Relaxed crystal structures

AgRhF6 (P-1), relaxed in r2SCAN:
{"group": "P-1", "cell": {"a": 4.982, "b": 5.033, "c": 5.54, "alpha": 113.18, "beta": 91.7, "gamma": 118.38}, "sites": [["Ag", "1a", 0, 0, 0], ["Rh", "1f", 0.5, 0, 0.5], ["F", "2i", 0.1265, 0.5792, 0.2772], ["F", "2i", 0.2655, 0.1492, 0.7193], ["F", "2i", 0.435, 0.1751, 0.2638]]}

Ag(BF4)F (P4/n), relaxed in r2SCAN:
{"group": "P4/n", "origin": 2, "cell": {"a": 6.624, "c": 4.031}, "sites": [["Ag", "2c", 0.25, 0.25, 0.1816], ["F", "2c", 0.25, 0.25, 0.6818], ["B", "2a", 0.25, 0.75, 0], ["F", "8g", 0.5943, 0.3272, 0.199]]}

AgPdF3 (Pnma), relaxed in r2SCAN:
{"group": "Pnma", "cell": {"a": 5.904, "b": 8.209, "c": 5.767}, "sites": [["Ag", "4c", 0.0609, 0.25, 0.9807], ["Pd", "4b", 0, 0, 0.5], ["F", "4c", 0.4645, 0.25, 0.1125], ["F", "8d", 0.3013, 0.058, 0.6959]]}

RbAgPd2F6 (Pmn21), relaxed in r2SCAN:
{"group": "Pmn2_1", "cell": {"a": 8.4, "b": 6.007, "c": 5.934}, "sites": [["Ag", "2a", 0, 0.7934, 0.985], ["Rb", "2a", 0, 0.2692, 0.5048], ["Pd", "4b", 0.7516, 0.7478, 0.5018], ["F", "2a", 0, 0.2162, 0.0521], ["F", "2a", 0, 0.7381, 0.4012], ["F", "4b", 0.7834, 0.0157, 0.7356], ["F", "4b", 0.7012, 0.4577, 0.2959]]}

CsAgPd2F6 (Pmn21), relaxed in r2SCAN:
{"group": "Pmn2_1", "cell": {"a": 8.49, "b": 6.09, "c": 5.994}, "sites": [["Ag", "2a", 0, 0.7899, 0.985], ["Cs", "2a", 0, 0.256, 0.5058], ["Pd", "4b", 0.7517, 0.7477, 0.5068], ["F", "2a", 0, 0.2112, 0.0352], ["F", "2a", 0, 0.7421, 0.4102], ["F", "4b", 0.7759, -0.0009, 0.7576], ["F", "4b", 0.7049, 0.4641, 0.2948]]}

KAgPd2F6 (Pmn21), relaxed in r2SCAN:
{"group": "Pmn2_1", "cell": {"a": 8.323, "b": 5.978, "c": 5.852}, "sites": [["Ag", "2a", 0, 0.8019, 0.985], ["K", "2a", 0, 0.293, 0.5127], ["Pd", "4b", 0.7511, 0.7495, 0.5026], ["F", "2a", 0, 0.2147, 0.0783], ["F", "2a", 0, 0.7301, 0.3982], ["F", "4b", 0.7938, 0.0341, 0.717], ["F", "4b", 0.6988, 0.4517, 0.3037]]}

RbAgPd2F6 (R32), relaxed in r2SCAN:
{"group": "R32", "cell": {"a": 5.992, "c": 14.476}, "sites": [["Ag", "3a", 0, 0, 0], ["Rb", "3b", 0, 0, 0.5], ["Pd", "6c", 0, 0, 0.2508], ["F", "9d", 0.4085, 0, 0], ["F", "9e", 0.5474, 0, 0.5]]}

RbAgPd2F6 (R32), relaxed in HSE06:
{"group": "R32", "cell": {"a": 6.02, "c": 14.726}, "sites": [["Ag", "3a", 0, 0, 0], ["Rb", "3b", 0, 0, 0.5], ["Pd", "6c", 0, 0, 0.2505], ["F", "9d", 0.4132, 0, 0], ["F", "9e", 0.5472, 0, 0.5]]}
